Relaxed structures: Cmc21 Bi2SiO5(100) on R-3c Al6Ge5(10-11)

2 cells of Bi2SiO5(100) on 1 of Al6Ge5(10-11), with [01-1] along [1-10-1]; the film is strained by +4.5% and −4.2% in the plane and −0.5% along its normal. The learned potential PET-MAD placed the film on the substrate, for up to three pairs of terminations. DFT then relaxed up to 6 Å on each side of the interface, with the rest of the substrate held and the rest of the film rigid, and the same atoms of each slab alone.

The interface (36 Al, 24 Bi, 30 Ge, 60 O and 12 Si atoms), relaxed in r2SCAN+rVV10:
162
Lattice="7.6489 0 0 -0.8778 7.5983 0 0 0 60.48" pbc="T T F"
Ge 6.705 1.045 7.699
Ge 3.734 4.057 8.016
Al 6.128 3.393 8.074
Al 4.457 6.586 8.215
Ge -0.394 5.582 8.901
Al 1.026 0.563 9.114
Ge 2.398 2.587 9.708
Al 5.067 4.872 10.085
Al 6.184 1.142 10.268
Ge 3.461 6.913 10.513
Al 0.392 3.788 10.658
Al 1.079 6.358 11.046
Al 3.818 1.624 11.558
Ge 5.846 3.264 11.851
Ge 0.318 0.432 11.977
Al 4.148 5.343 12.48
Ge 1.823 4.623 12.878
Al 1.305 2.208 13.479
Ge 5.86 6.576 13.682
Ge 3.542 0.972 14.009
Al 5.129 3.052 14.22
Al -0.061 5.067 14.65
Al 2.443 6.189 14.872
Al 5.78 0.607 15.303
Ge -0.282 2.686 15.514
Ge 4.171 4.681 15.84
Al 1.955 1.45 16.044
Ge 0.559 6.633 16.645
Al 5.868 5.841 17.246
Ge 2.913 3.269 17.449
Ge 5.261 0.324 17.776
Al 7.145 2.139 17.987
Al 1.217 4.813 18.417
Al 2.043 7.429 18.639
Al 4.641 2.504 19.07
Ge 6.526 4.32 19.281
Ge 1.225 1.374 19.608
Al 5.041 6.4 19.811
Ge 2.701 5.608 20.412
Al 2.183 3.193 21.013
Ge 6.738 7.561 21.216
Ge 4.42 1.957 21.543
Al 6.007 4.037 21.754
Al 0.817 6.053 22.184
Al 3.321 7.174 22.406
Al 6.657 1.592 22.837
Ge 0.596 3.671 23.048
Ge 5.049 5.666 23.375
Al 2.833 2.436 23.578
Ge 2.322 0.064 24.186
Al 6.815 6.732 24.764
Ge 3.784 4.243 25.022
Ge 6.204 1.302 25.316
Al 0.48 3.174 25.559
Al 2.074 5.832 25.889
Al 3.774 0.982 26.178
Al 5.638 3.563 26.586
Ge -0.177 5.321 26.909
Al 5.711 7.089 27.196
Ge 1.988 2.582 27.569
Ge 3.334 6.596 27.909
Ge 0.1 1.214 28.527
Ge 5.74 2.669 28.936
Al 3.718 1.171 29.02
Al 1.923 4.745 29.092
Al 4.87 4.95 29.329
O 3.351 4.529 30.236
O 0.609 5.031 30.229
O 0.396 0.81 30.321
O 5.383 6.15 30.479
Bi 0.109 3.067 31.168
Bi 3.037 2.294 31.458
Bi -0.543 6.761 31.618
Bi 3.697 6.02 32.01
O 6.249 0.206 32.789
O 1.89 0.771 32.79
O 5.253 4.843 32.861
O 2.204 4.592 32.965
Si 5.659 0.86 34.147
O 5.526 2.492 34.091
O -0.169 4.18 34.108
O 4.088 0.302 34.221
Si 5.827 4.099 34.181
Si 2.434 0.358 34.251
Si 1.348 4.788 34.301
O 1.086 6.408 34.498
O 6.383 0.45 35.528
O 1.929 1.179 35.53
O 5.309 4.712 35.577
O 1.999 4.258 35.672
Bi 0.023 2.305 36.685
Bi 3.578 2.54 36.696
Bi 3.408 6.104 36.685
Bi -0.685 6.339 36.696
O 5.728 2.465 37.948
O 1.465 6.264 37.948
O 0.211 0.564 37.998
O 3.946 0.647 37.95
O 1.815 2.544 38
O -0.317 4.446 37.95
O 3.596 4.364 37.998
O 5.201 6.343 38
Bi 2.152 0.411 39.261
Bi 5.711 0.646 39.253
Bi 5.537 4.21 39.261
Bi 1.447 4.446 39.253
O 4.219 2.391 40.352
O -0.215 2.946 40.357
O -0.045 6.19 40.352
O 3.17 6.745 40.357
O -0.018 0.693 41.74
Si 0.308 2.308 41.739
O 1.967 2.332 41.742
Si 3.535 2.846 41.738
O 3.367 4.492 41.74
Si 3.694 6.107 41.739
O 5.353 6.131 41.742
Si -0.728 6.645 41.738
O 4.227 2.39 43.119
O -0.216 2.947 43.122
O -0.036 6.19 43.119
O 3.169 6.746 43.122
Bi 2.154 0.405 44.215
Bi 5.71 0.641 44.227
Bi 5.54 4.204 44.215
Bi 1.446 4.44 44.227
O 0.211 0.566 45.478
O 3.947 0.644 45.531
O 1.814 2.547 45.481
O 5.728 2.464 45.529
O -0.317 4.444 45.531
O 3.597 4.365 45.478
O 1.464 6.263 45.529
O 5.2 6.346 45.481
Bi 0.02 2.311 46.791
Bi 3.579 2.546 46.783
Bi 3.406 6.11 46.791
Bi -0.684 6.345 46.783
O 6.094 0.612 47.792
O 2.047 0.814 47.792
O 1.831 4.411 47.792
O 5.433 4.613 47.792
Si 2.416 0.38 49.303
Si 5.621 0.933 49.301
Si 5.801 4.179 49.303
Si 1.358 4.732 49.301
O 4.073 0.378 49.539
O 5.427 2.579 49.536
O -0.19 4.177 49.539
O 1.164 6.378 49.536
O 6.672 0.354 50.38
O 1.719 1.36 50.382
O 2.409 4.154 50.38
O 5.104 5.159 50.382
Bi 0.058 2.067 51.843
Bi 3.305 2.587 51.834
Bi 3.443 5.866 51.843
Bi 6.691 6.386 51.834
O 0.753 0.414 52.808
O 1.584 3.084 52.801
O 4.138 4.213 52.808
O 4.969 6.883 52.801

The strained slab of Cmc21 Bi2SiO5(100) alone (24 Bi, 60 O and 12 Si atoms), relaxed in r2SCAN+rVV10:
96
Lattice="7.6489 0 0 -0.8778 7.5983 0 0 0 35.84" pbc="T T F"
O 3.62 4.509 6.769
O 5.524 6.611 6.771
Bi 6.891 4.665 6.955
O 0.782 3.169 7.311
O 0.464 6.168 7.632
Bi 0.25 0.399 7.682
Bi 2.755 2.907 7.815
Bi 3.934 6.105 8.034
O 5.647 4.769 8.869
O 6.443 0.226 9.245
O 1.781 0.995 9.271
O 2.633 4.272 9.433
O 5.645 2.566 10.307
O 0.072 4.093 10.336
Si 6.082 4.137 10.33
O 4.146 0.483 10.428
Si 2.507 0.342 10.544
Si 5.72 0.947 10.498
Si 1.563 4.699 10.576
O 1.393 6.323 10.597
O 5.482 4.874 11.624
O 6.357 0.553 11.921
O 2.04 0.976 11.954
O 2.105 4.253 12.025
Bi 0.148 2.315 12.954
Bi 3.703 2.55 12.965
Bi 3.533 6.114 12.954
Bi -0.56 6.35 12.965
O 4.071 0.657 14.219
O 5.853 2.476 14.217
O -0.192 4.456 14.219
O 1.59 6.275 14.217
O 0.336 0.575 14.267
O 1.94 2.554 14.269
O 3.721 4.374 14.267
O 5.326 6.353 14.269
Bi 2.277 0.422 15.53
Bi 5.836 0.657 15.522
Bi 5.662 4.221 15.53
Bi 1.572 4.456 15.522
O 4.344 2.401 16.621
O -0.09 2.956 16.626
O 0.08 6.2 16.621
O 3.295 6.755 16.626
O 0.107 0.703 18.009
Si 0.433 2.318 18.008
O 2.092 2.342 18.011
Si 3.66 2.856 18.007
O 3.492 4.503 18.009
Si 3.819 6.117 18.008
O 5.478 6.141 18.011
Si -0.603 6.655 18.007
O 4.352 2.401 19.388
O -0.091 2.957 19.391
O 0.089 6.2 19.388
O 3.294 6.756 19.391
Bi 2.279 0.416 20.484
Bi 5.835 0.651 20.495
Bi 5.665 4.215 20.484
Bi 1.571 4.45 20.495
O 0.336 0.576 21.747
O 1.939 2.557 21.75
O 3.722 4.375 21.747
O 5.325 6.356 21.75
O 4.072 0.655 21.799
O 5.853 2.474 21.797
O -0.192 4.454 21.799
O 1.589 6.273 21.797
Bi 0.145 2.321 23.06
Bi 3.704 2.556 23.052
Bi 3.531 6.12 23.06
Bi -0.559 6.355 23.052
O 6.219 0.622 24.061
O 2.172 0.824 24.06
O 1.956 4.421 24.061
O 5.558 4.623 24.06
Si 2.541 0.391 25.571
Si 5.746 0.943 25.57
Si 5.926 4.19 25.571
Si 1.483 4.742 25.57
O 4.198 0.388 25.808
O 5.552 2.589 25.805
O -0.065 4.187 25.808
O 1.289 6.388 25.805
O 6.797 0.365 26.649
O 2.534 4.164 26.649
O 1.844 1.37 26.65
O 5.229 5.169 26.65
Bi 0.183 2.077 28.111
Bi 3.43 2.597 28.102
Bi 3.568 5.876 28.111
Bi 6.816 6.396 28.102
O 0.878 0.424 29.077
O 1.709 3.094 29.07
O 4.263 4.223 29.077
O 5.094 6.893 29.07
